Relaxed crystal structures

YCr6Ge6 (P6/mmm), relaxed in PBE:
{"group": "P6/mmm", "cell": {"a": 5.107, "c": 8.317}, "sites": [["Y", "1a", 0, 0, 0], ["Cr", "6i", 0.5, 0, 0.2504], ["Ge", "2c", "1/3", "2/3", 0], ["Ge", "2d", "1/3", "2/3", 0.5], ["Ge", "2e", 0, 0, 0.3462]]}

CrAg6Ge6 (P-3m1), relaxed in PBE:
{"group": "P-3m1", "cell": {"a": 2.906, "c": 32.773}, "sites": [["Cr", "1a", 0, 0, 0], ["Ag", "2d", "1/3", "2/3", 0.0706], ["Ag", "2d", "2/3", "1/3", 0.1448], ["Ag", "2d", "1/3", "2/3", 0.2188], ["Ge", "2c", 0, 0, 0.2932], ["Ge", "2c", 0, 0, 0.3766], ["Ge", "2c", 0, 0, 0.4586]]}
